Relaxed structures from a DFT study of the etch step *NbOCl + *Cl → NbOCl2(g) (the Nb is an adatom, and takes Cl from the terrace) on Nb(110) with 3.3 Cl per nm² on its terrace

They can include metastable forms and reference structures, such as a clean host or a free molecule. Learned potentials proposed many of the starting structures, and made any amorphous part.

A slab (Cl5Nb65O), relaxed in r2SCAN+rVV10 with the first 32 atoms held:
71
Lattice="11.4108 0 0 -3.8036 10.7582 0 0 0 22.5" pbc="T T F"
Nb 0.951 1.345 6
Nb 3.804 1.345 6
Nb 6.656 1.345 6
Nb 9.509 1.345 6
Nb 0 4.034 6
Nb 2.853 4.034 6
Nb 5.705 4.034 6
Nb 8.558 4.034 6
Nb -0.951 6.724 6
Nb 1.902 6.724 6
Nb 4.755 6.724 6
Nb 7.607 6.724 6
Nb -1.902 9.413 6
Nb 0.951 9.413 6
Nb 3.804 9.413 6
Nb 6.656 9.413 6
Nb 0 0 8.329
Nb 2.853 0 8.329
Nb 5.705 0 8.329
Nb 8.558 0 8.329
Nb -0.951 2.69 8.329
Nb 1.902 2.69 8.329
Nb 4.755 2.69 8.329
Nb 7.607 2.69 8.329
Nb -1.902 5.379 8.329
Nb 0.951 5.379 8.329
Nb 3.804 5.379 8.329
Nb 6.656 5.379 8.329
Nb -2.853 8.069 8.329
Nb 0 8.069 8.329
Nb 2.853 8.069 8.329
Nb 5.705 8.069 8.329
Nb 2.855 4.018 10.581
Nb 5.755 3.993 10.615
Nb 8.563 4.039 10.611
Nb -0.043 4.058 10.626
Nb 1.878 6.733 10.649
Nb 4.763 6.734 10.644
Nb -1.895 9.416 10.616
Nb 0.955 9.412 10.606
Nb 6.649 9.412 10.642
Nb 3.846 1.335 10.697
Nb 6.675 1.32 10.702
Nb 9.507 1.332 10.7
Nb 0.96 1.355 10.692
Nb -0.986 6.739 10.689
Nb 7.603 6.731 10.69
Nb 3.794 9.407 10.65
Nb 3.892 5.341 12.765
Nb 1.866 2.779 12.893
Nb 5.678 8.117 12.935
Nb -0.049 8.221 12.932
Nb 7.621 10.671 12.911
Nb 4.864 2.675 13.037
Nb 7.686 2.743 12.951
Nb 10.427 2.769 12.979
Nb 6.687 5.296 12.985
Nb 9.419 5.339 12.978
Nb 0.893 5.429 12.951
Nb 2.845 7.962 13.032
Nb -2.853 8.162 12.996
Nb 1.911 10.598 12.961
Nb 4.73 10.65 13.028
Nb -0.948 10.718 12.954
O 2.45 6.215 14.228
Cl 10.093 1.008 14.82
Cl 6.632 1.341 14.794
Nb 2.85 4.275 14.773
Cl -0.719 6.615 14.8
Cl 7.116 7.039 14.827
Cl 3.206 1.724 14.923

A slab (Cl5Nb65O), relaxed in r2SCAN+rVV10 with the first 32 atoms held:
71
Lattice="11.4108 0 0 -3.8036 10.7582 0 0 0 22.5" pbc="T T F"
Nb 0.951 1.345 6
Nb 3.804 1.345 6
Nb 6.656 1.345 6
Nb 9.509 1.345 6
Nb 0 4.034 6
Nb 2.853 4.034 6
Nb 5.705 4.034 6
Nb 8.558 4.034 6
Nb -0.951 6.724 6
Nb 1.902 6.724 6
Nb 4.755 6.724 6
Nb 7.607 6.724 6
Nb -1.902 9.413 6
Nb 0.951 9.413 6
Nb 3.804 9.413 6
Nb 6.656 9.413 6
Nb 0 0 8.329
Nb 2.853 0 8.329
Nb 5.705 0 8.329
Nb 8.558 0 8.329
Nb -0.951 2.69 8.329
Nb 1.902 2.69 8.329
Nb 4.755 2.69 8.329
Nb 7.607 2.69 8.329
Nb -1.902 5.379 8.329
Nb 0.951 5.379 8.329
Nb 3.804 5.379 8.329
Nb 6.656 5.379 8.329
Nb -2.853 8.069 8.329
Nb 0 8.069 8.329
Nb 2.853 8.069 8.329
Nb 5.705 8.069 8.329
Nb 2.851 4.035 10.58
Nb 5.742 3.99 10.615
Nb 8.575 4.044 10.632
Nb -0.043 4.052 10.61
Nb 1.878 6.743 10.621
Nb -1.895 9.431 10.589
Nb 0.944 9.399 10.638
Nb 3.838 1.334 10.7
Nb 6.674 1.316 10.715
Nb 9.51 1.334 10.699
Nb 0.947 1.352 10.676
Nb -0.987 6.736 10.653
Nb 4.776 6.732 10.674
Nb 7.603 6.713 10.664
Nb 3.806 9.415 10.707
Nb 6.656 9.399 10.664
Nb 3.874 5.349 12.791
Nb 7.681 2.742 12.932
Nb 1.843 2.771 12.868
Nb 0.878 5.464 12.878
Nb -2.789 8.128 12.949
Nb -0.094 8.148 12.892
Nb 1.86 10.634 12.949
Nb -3.764 10.669 12.913
Nb 4.817 2.691 13.023
Nb 10.424 2.772 13.003
Nb 6.658 5.274 12.964
Nb 9.448 5.399 12.954
Nb 5.803 8.047 13.023
Nb -0.961 10.712 12.958
Nb 2.793 7.993 13.066
Nb 4.735 10.679 13.123
O 2.365 6.211 14.232
Cl 6.672 1.317 14.787
Nb 2.737 4.265 14.759
Cl 7.507 6.797 14.801
Cl 10.193 1.027 14.857
Cl 3.18 1.725 14.919
Cl 4.366 8.835 14.955

A slab (Cl5Nb65O), relaxed in r2SCAN+rVV10 with the first 32 atoms held:
71
Lattice="11.4108 0 0 -3.8036 10.7582 0 0 0 22.5" pbc="T T F"
Nb 0.951 1.345 6
Nb 3.804 1.345 6
Nb 6.656 1.345 6
Nb 9.509 1.345 6
Nb 0 4.034 6
Nb 2.853 4.034 6
Nb 5.705 4.034 6
Nb 8.558 4.034 6
Nb -0.951 6.724 6
Nb 1.902 6.724 6
Nb 4.755 6.724 6
Nb 7.607 6.724 6
Nb -1.902 9.413 6
Nb 0.951 9.413 6
Nb 3.804 9.413 6
Nb 6.656 9.413 6
Nb 0 0 8.329
Nb 2.853 0 8.329
Nb 5.705 0 8.329
Nb 8.558 0 8.329
Nb -0.951 2.69 8.329
Nb 1.902 2.69 8.329
Nb 4.755 2.69 8.329
Nb 7.607 2.69 8.329
Nb -1.902 5.379 8.329
Nb 0.951 5.379 8.329
Nb 3.804 5.379 8.329
Nb 6.656 5.379 8.329
Nb -2.853 8.069 8.329
Nb 0 8.069 8.329
Nb 2.853 8.069 8.329
Nb 5.705 8.069 8.329
Nb 6.681 1.335 10.646
Nb 2.865 4.017 10.58
Nb 5.759 4.008 10.588
Nb 8.55 4.019 10.634
Nb -0.027 4.066 10.627
Nb 4.769 6.735 10.634
Nb -1.897 9.419 10.636
Nb 3.779 9.389 10.628
Nb 3.843 1.324 10.692
Nb 9.511 1.339 10.665
Nb 0.959 1.361 10.696
Nb -0.997 6.732 10.683
Nb 1.874 6.74 10.677
Nb 7.605 6.734 10.699
Nb 0.955 9.426 10.684
Nb 6.647 9.426 10.655
Nb 3.924 5.353 12.763
Nb 7.656 2.65 12.931
Nb 1.896 2.751 12.912
Nb 5.654 8.087 12.922
Nb 4.688 10.654 12.945
Nb 7.599 10.745 12.915
Nb 4.916 2.668 12.955
Nb -0.934 2.801 12.957
Nb 6.693 5.273 12.999
Nb 9.43 5.338 12.955
Nb 0.931 5.415 12.972
Nb -2.879 8.191 13.002
Nb -0.132 8.197 13.001
Nb -1.021 10.729 12.983
Nb 2.006 10.733 12.983
Nb 2.869 7.963 13.077
O 2.496 6.154 14.24
Cl 9.762 1.149 14.758
Nb 2.895 4.222 14.775
Cl -0.691 6.457 14.832
Cl 7.12 7.033 14.826
Cl 3.432 1.71 14.916
Cl 1.361 9.173 14.899

A slab (Cl5Nb65O), relaxed in r2SCAN+rVV10 with the first 32 atoms held:
71
Lattice="11.4108 0 0 -3.8036 10.7582 0 0 0 25" pbc="T T F"
Nb 0.951 1.345 6
Nb 3.804 1.345 6
Nb 6.656 1.345 6
Nb 9.509 1.345 6
Nb 0 4.034 6
Nb 2.853 4.034 6
Nb 5.705 4.034 6
Nb 8.558 4.034 6
Nb -0.951 6.724 6
Nb 1.902 6.724 6
Nb 4.755 6.724 6
Nb 7.607 6.724 6
Nb -1.902 9.413 6
Nb 0.951 9.413 6
Nb 3.804 9.413 6
Nb 6.656 9.413 6
Nb 0 0 8.329
Nb 2.853 0 8.329
Nb 5.705 0 8.329
Nb 8.558 0 8.329
Nb -0.951 2.69 8.329
Nb 1.902 2.69 8.329
Nb 4.755 2.69 8.329
Nb 7.607 2.69 8.329
Nb -1.902 5.379 8.329
Nb 0.951 5.379 8.329
Nb 3.804 5.379 8.329
Nb 6.656 5.379 8.329
Nb -2.853 8.069 8.329
Nb 0 8.069 8.329
Nb 2.853 8.069 8.329
Nb 5.705 8.069 8.329
Nb 2.854 4.018 10.58
Nb 5.755 3.994 10.615
Nb 8.564 4.039 10.612
Nb -0.043 4.058 10.625
Nb 1.878 6.733 10.649
Nb 4.764 6.734 10.642
Nb -1.896 9.417 10.616
Nb 0.954 9.413 10.607
Nb 3.792 9.407 10.65
Nb 6.648 9.411 10.64
Nb 3.845 1.335 10.698
Nb 6.673 1.32 10.702
Nb 9.506 1.331 10.7
Nb 0.958 1.356 10.69
Nb -0.986 6.74 10.69
Nb 7.604 6.732 10.689
Nb 3.893 5.342 12.764
Nb 1.863 2.779 12.893
Nb 5.678 8.116 12.933
Nb -0.049 8.221 12.936
Nb 7.621 10.671 12.908
Nb 4.863 2.675 13.039
Nb 7.685 2.745 12.951
Nb 10.427 2.768 12.979
Nb 6.687 5.297 12.985
Nb 9.421 5.338 12.978
Nb 0.894 5.428 12.951
Nb 2.845 7.962 13.032
Nb -2.854 8.162 12.993
Nb 1.914 10.598 12.959
Nb -0.948 10.718 12.954
Nb 4.73 10.65 13.026
O 2.451 6.215 14.229
Cl 10.093 1.006 14.818
Cl 6.626 1.347 14.794
Nb 2.855 4.276 14.773
Cl -0.715 6.608 14.802
Cl 7.115 7.041 14.826
Cl 3.203 1.725 14.923

A slab (Cl3Nb64), relaxed in r2SCAN+rVV10 with the first 32 atoms held:
67
Lattice="11.4108 0 0 -3.8036 10.7582 0 0 0 25" pbc="T T F"
Nb 0.951 1.345 6
Nb 3.804 1.345 6
Nb 6.656 1.345 6
Nb 9.509 1.345 6
Nb 0 4.034 6
Nb 2.853 4.034 6
Nb 5.705 4.034 6
Nb 8.558 4.034 6
Nb -0.951 6.724 6
Nb 1.902 6.724 6
Nb 4.755 6.724 6
Nb 7.607 6.724 6
Nb -1.902 9.413 6
Nb 0.951 9.413 6
Nb 3.804 9.413 6
Nb 6.656 9.413 6
Nb 0 0 8.329
Nb 2.853 0 8.329
Nb 5.705 0 8.329
Nb 8.558 0 8.329
Nb -0.951 2.69 8.329
Nb 1.902 2.69 8.329
Nb 4.755 2.69 8.329
Nb 7.607 2.69 8.329
Nb -1.902 5.379 8.329
Nb 0.951 5.379 8.329
Nb 3.804 5.379 8.329
Nb 6.656 5.379 8.329
Nb -2.853 8.069 8.329
Nb 0 8.069 8.329
Nb 2.853 8.069 8.329
Nb 5.705 8.069 8.329
Nb 0.009 4.037 10.623
Nb 2.839 4.04 10.633
Nb 5.68 4.03 10.639
Nb 1.894 6.726 10.643
Nb -1.87 9.413 10.615
Nb 0.947 9.401 10.607
Nb 0.954 1.331 10.665
Nb 9.502 1.335 10.727
Nb 3.81 1.352 10.674
Nb 6.663 1.353 10.714
Nb 8.569 4.042 10.658
Nb -0.953 6.714 10.652
Nb 4.746 6.74 10.667
Nb 7.607 6.717 10.695
Nb 3.784 9.421 10.65
Nb 6.666 9.405 10.694
Nb 1.898 2.705 12.856
Nb 4.707 2.767 12.943
Nb -1.842 5.325 12.906
Nb 6.601 5.314 12.928
Nb 0.925 5.36 12.893
Nb 3.747 5.399 12.862
Nb -2.768 8.107 12.942
Nb 0.027 8.058 12.88
Nb 2.824 8.109 12.895
Nb 5.67 8.101 12.919
Nb -3.714 10.693 12.917
Nb -0.927 10.723 12.868
Nb 1.862 10.703 12.942
Nb -0.923 2.739 12.952
Nb 7.603 2.797 12.961
Nb 4.736 10.663 12.991
Cl 9.974 1.023 14.793
Cl 6.282 1.591 14.784
Cl 7.316 6.936 14.755

A slab (Cl3Nb64), relaxed in r2SCAN+rVV10 with the first 32 atoms held:
67
Lattice="11.4108 0 0 -3.8036 10.7582 0 0 0 25" pbc="T T F"
Nb 0.951 1.345 6
Nb 3.804 1.345 6
Nb 6.656 1.345 6
Nb 9.509 1.345 6
Nb 0 4.034 6
Nb 2.853 4.034 6
Nb 5.705 4.034 6
Nb 8.558 4.034 6
Nb -0.951 6.724 6
Nb 1.902 6.724 6
Nb 4.755 6.724 6
Nb 7.607 6.724 6
Nb -1.902 9.413 6
Nb 0.951 9.413 6
Nb 3.804 9.413 6
Nb 6.656 9.413 6
Nb 0 0 8.329
Nb 2.853 0 8.329
Nb 5.705 0 8.329
Nb 8.558 0 8.329
Nb -0.951 2.69 8.329
Nb 1.902 2.69 8.329
Nb 4.755 2.69 8.329
Nb 7.607 2.69 8.329
Nb -1.902 5.379 8.329
Nb 0.951 5.379 8.329
Nb 3.804 5.379 8.329
Nb 6.656 5.379 8.329
Nb -2.853 8.069 8.329
Nb 0 8.069 8.329
Nb 2.853 8.069 8.329
Nb 5.705 8.069 8.329
Nb 0.943 1.35 10.6
Nb 6.663 1.355 10.631
Nb 5.703 4.023 10.65
Nb -0.959 6.714 10.631
Nb 4.769 6.713 10.598
Nb 3.799 1.347 10.681
Nb 9.505 1.339 10.652
Nb 0.004 4.038 10.652
Nb 2.852 4.035 10.699
Nb 8.561 4.033 10.667
Nb 1.903 6.727 10.68
Nb 7.618 6.729 10.65
Nb -1.907 9.417 10.681
Nb 0.945 9.417 10.708
Nb 3.801 9.409 10.68
Nb 6.654 9.414 10.699
Nb 10.448 2.697 12.836
Nb 2.793 0.042 12.931
Nb 8.521 0.037 12.938
Nb 4.791 2.664 12.886
Nb 7.588 2.66 12.903
Nb -1.878 5.407 12.904
Nb 0.903 5.4 12.938
Nb 6.659 5.376 12.862
Nb -2.817 8.043 12.886
Nb 2.908 8.028 12.85
Nb 0.044 0.076 12.952
Nb 5.753 0.072 12.961
Nb 1.845 2.621 12.953
Nb 3.875 5.434 12.951
Nb -0.054 7.998 12.961
Nb 5.675 7.982 12.951
Cl 2.571 4.241 14.771
Cl 0.647 9.627 14.776
Cl 6.365 9.611 14.77

A slab (Cl3Nb64), relaxed in r2SCAN+rVV10 with the first 32 atoms held:
67
Lattice="11.4108 0 0 -3.8036 10.7582 0 0 0 25" pbc="T T F"
Nb 0.951 1.345 6
Nb 3.804 1.345 6
Nb 6.656 1.345 6
Nb 9.509 1.345 6
Nb 0 4.034 6
Nb 2.853 4.034 6
Nb 5.705 4.034 6
Nb 8.558 4.034 6
Nb -0.951 6.724 6
Nb 1.902 6.724 6
Nb 4.755 6.724 6
Nb 7.607 6.724 6
Nb -1.902 9.413 6
Nb 0.951 9.413 6
Nb 3.804 9.413 6
Nb 6.656 9.413 6
Nb 0 0 8.329
Nb 2.853 0 8.329
Nb 5.705 0 8.329
Nb 8.558 0 8.329
Nb -0.951 2.69 8.329
Nb 1.902 2.69 8.329
Nb 4.755 2.69 8.329
Nb 7.607 2.69 8.329
Nb -1.902 5.379 8.329
Nb 0.951 5.379 8.329
Nb 3.804 5.379 8.329
Nb 6.656 5.379 8.329
Nb -2.853 8.069 8.329
Nb 0 8.069 8.329
Nb 2.853 8.069 8.329
Nb 5.705 8.069 8.329
Nb 0.004 4.048 10.63
Nb 2.843 4.034 10.647
Nb 5.699 4.038 10.598
Nb 4.752 6.732 10.648
Nb -1.886 9.402 10.598
Nb 3.792 9.405 10.63
Nb 0.956 1.339 10.681
Nb 3.806 1.346 10.698
Nb 6.658 1.345 10.681
Nb 9.513 1.341 10.707
Nb 8.559 4.032 10.681
Nb -0.958 6.718 10.651
Nb 1.893 6.73 10.664
Nb 7.607 6.72 10.699
Nb 0.954 9.423 10.651
Nb 6.663 9.41 10.682
Nb 3.786 5.39 12.822
Nb 1.867 2.731 12.92
Nb 7.546 2.734 12.893
Nb 4.803 2.764 12.949
Nb 6.603 5.307 12.949
Nb -1.858 5.354 12.905
Nb 0.916 5.361 12.904
Nb 0.001 8.068 12.873
Nb 2.858 8.106 12.903
Nb 5.654 8.086 12.919
Nb -3.741 10.713 12.894
Nb 1.939 10.726 12.905
Nb -0.899 2.757 12.956
Nb -2.783 8.12 12.95
Nb -0.977 10.674 12.95
Nb 4.707 10.686 12.956
Cl 9.859 1.096 14.767
Cl 3.49 1.561 14.767
Cl 7.299 6.946 14.767

A slab (Cl5Nb65O), relaxed in r2SCAN+rVV10 with the first 32 atoms held:
71
Lattice="11.4108 0 0 -3.8036 10.7582 0 0 0 25" pbc="T T F"
Nb 0.951 1.345 6
Nb 3.804 1.345 6
Nb 6.656 1.345 6
Nb 9.509 1.345 6
Nb 0 4.034 6
Nb 2.853 4.034 6
Nb 5.705 4.034 6
Nb 8.558 4.034 6
Nb -0.951 6.724 6
Nb 1.902 6.724 6
Nb 4.755 6.724 6
Nb 7.607 6.724 6
Nb -1.902 9.413 6
Nb 0.951 9.413 6
Nb 3.804 9.413 6
Nb 6.656 9.413 6
Nb 0 0 8.329
Nb 2.853 0 8.329
Nb 5.705 0 8.329
Nb 8.558 0 8.329
Nb -0.951 2.69 8.329
Nb 1.902 2.69 8.329
Nb 4.755 2.69 8.329
Nb 7.607 2.69 8.329
Nb -1.902 5.379 8.329
Nb 0.951 5.379 8.329
Nb 3.804 5.379 8.329
Nb 6.656 5.379 8.329
Nb -2.853 8.069 8.329
Nb 0 8.069 8.329
Nb 2.853 8.069 8.329
Nb 5.705 8.069 8.329
Nb 9.501 1.336 10.644
Nb 3.812 1.364 10.642
Nb 2.877 4.002 10.608
Nb 8.574 4.047 10.583
Nb 1.893 6.718 10.592
Nb 4.784 6.73 10.632
Nb 7.607 6.71 10.633
Nb 0.938 1.335 10.713
Nb 6.647 1.339 10.669
Nb 0 4.031 10.66
Nb 5.736 4.011 10.657
Nb -0.975 6.757 10.704
Nb -1.916 9.419 10.714
Nb 0.898 9.426 10.66
Nb 3.802 9.422 10.677
Nb 6.661 9.406 10.66
Nb 1.021 5.309 12.831
Nb 8.591 0.007 12.885
Nb 2.868 0.121 12.926
Nb 10.378 2.692 12.914
Nb 7.67 2.761 12.932
Nb 3.924 5.322 12.853
Nb 6.804 5.32 12.888
Nb 8.425 8.037 12.948
Nb 2.834 8.057 12.851
Nb 4.804 2.647 12.979
Nb 1.976 2.733 13.017
Nb 9.464 5.373 12.957
Nb 5.632 8.028 13.021
Nb 1.787 10.723 13.022
Nb 7.498 10.721 13.036
Nb -0.058 8.113 13.127
O 4.202 6.956 14.225
Cl 6.564 1.496 14.81
Cl 0.427 1.789 14.838
Nb 2.251 6.421 14.782
Cl -1.853 9.387 14.784
Cl -0.36 6.157 14.96
Cl 1.635 8.947 15.037

A slab (Cl5Nb65O), relaxed in r2SCAN+rVV10 with the first 32 atoms held:
71
Lattice="11.4108 0 0 -3.8036 10.7582 0 0 0 25" pbc="T T F"
Nb 0.951 1.345 6
Nb 3.804 1.345 6
Nb 6.656 1.345 6
Nb 9.509 1.345 6
Nb 0 4.034 6
Nb 2.853 4.034 6
Nb 5.705 4.034 6
Nb 8.558 4.034 6
Nb -0.951 6.724 6
Nb 1.902 6.724 6
Nb 4.755 6.724 6
Nb 7.607 6.724 6
Nb -1.902 9.413 6
Nb 0.951 9.413 6
Nb 3.804 9.413 6
Nb 6.656 9.413 6
Nb 0 0 8.329
Nb 2.853 0 8.329
Nb 5.705 0 8.329
Nb 8.558 0 8.329
Nb -0.951 2.69 8.329
Nb 1.902 2.69 8.329
Nb 4.755 2.69 8.329
Nb 7.607 2.69 8.329
Nb -1.902 5.379 8.329
Nb 0.951 5.379 8.329
Nb 3.804 5.379 8.329
Nb 6.656 5.379 8.329
Nb -2.853 8.069 8.329
Nb 0 8.069 8.329
Nb 2.853 8.069 8.329
Nb 5.705 8.069 8.329
Nb 2.879 4.02 10.61
Nb 5.727 3.998 10.628
Nb 8.575 4.04 10.603
Nb 1.887 6.729 10.597
Nb 0.903 9.432 10.638
Nb 6.648 9.385 10.643
Nb 0.944 1.338 10.68
Nb 3.799 1.349 10.671
Nb 6.651 1.343 10.67
Nb 9.512 1.334 10.653
Nb 0.01 4.024 10.672
Nb -0.989 6.744 10.703
Nb 4.788 6.729 10.663
Nb 7.619 6.716 10.699
Nb -1.907 9.432 10.663
Nb 3.791 9.427 10.675
Nb 2.784 0.056 12.913
Nb 7.695 2.737 12.948
Nb 10.455 2.684 12.924
Nb 6.778 5.238 12.93
Nb 0.997 5.325 12.856
Nb 3.903 5.35 12.871
Nb 2.817 8.107 12.862
Nb 4.768 10.725 12.875
Nb 4.811 2.681 12.961
Nb 2.009 2.777 12.996
Nb 9.49 5.298 12.977
Nb -0.097 8.154 13.039
Nb 8.518 8.165 12.98
Nb 1.766 10.746 13.011
Nb 7.515 10.669 12.964
Nb 5.613 8.031 13.067
O 4.095 6.965 14.242
Cl 0.693 1.519 14.778
Cl 6.521 1.513 14.815
Nb 2.15 6.504 14.801
Cl 7.313 6.861 14.838
Cl -0.451 6.273 14.95
Cl 1.502 9 15.019

A slab (Cl5Nb65O), relaxed in r2SCAN+rVV10 with the first 32 atoms held:
71
Lattice="11.4108 0 0 -3.8036 10.7582 0 0 0 25" pbc="T T F"
Nb 0.951 1.345 6
Nb 3.804 1.345 6
Nb 6.656 1.345 6
Nb 9.509 1.345 6
Nb 0 4.034 6
Nb 2.853 4.034 6
Nb 5.705 4.034 6
Nb 8.558 4.034 6
Nb -0.951 6.724 6
Nb 1.902 6.724 6
Nb 4.755 6.724 6
Nb 7.607 6.724 6
Nb -1.902 9.413 6
Nb 0.951 9.413 6
Nb 3.804 9.413 6
Nb 6.656 9.413 6
Nb 0 0 8.329
Nb 2.853 0 8.329
Nb 5.705 0 8.329
Nb 8.558 0 8.329
Nb -0.951 2.69 8.329
Nb 1.902 2.69 8.329
Nb 4.755 2.69 8.329
Nb 7.607 2.69 8.329
Nb -1.902 5.379 8.329
Nb 0.951 5.379 8.329
Nb 3.804 5.379 8.329
Nb 6.656 5.379 8.329
Nb -2.853 8.069 8.329
Nb 0 8.069 8.329
Nb 2.853 8.069 8.329
Nb 5.705 8.069 8.329
Nb 3.778 1.287 10.617
Nb 6.699 1.323 10.63
Nb 0.008 4.023 10.643
Nb 5.738 4.044 10.561
Nb 8.608 4.041 10.612
Nb 2.829 4.057 10.621
Nb -0.964 6.722 10.614
Nb 9.543 1.329 10.701
Nb 0.949 1.351 10.665
Nb 4.729 6.73 10.669
Nb 7.599 6.72 10.681
Nb 1.9 6.761 10.665
Nb -1.914 9.424 10.679
Nb 0.954 9.415 10.687
Nb 3.816 9.415 10.711
Nb 6.64 9.408 10.689
Nb 4.752 2.588 12.652
Nb 0.857 5.46 12.848
Nb -0.906 2.712 12.927
Nb 7.7 2.669 12.94
Nb 6.697 5.255 12.933
Nb 9.515 5.357 12.907
Nb -2.791 8.039 12.864
Nb 2.83 8.118 12.927
Nb 0.028 0.048 13.05
Nb 1.95 2.821 13.05
Nb 3.706 5.346 13.009
Nb -0.055 8.054 12.967
Nb -0.935 10.73 13.037
Nb 5.765 0.066 13.093
Nb 5.625 7.992 13.051
Nb 4.804 10.725 13.057
O 3.593 3.614 14.227
Nb 5.645 3.422 14.777
Cl 1.482 1.093 14.913
Cl 0.625 9.588 14.887
Cl 6.359 9.581 14.897
Cl 5.301 6.051 15.026
Cl 7.143 1.318 15.113
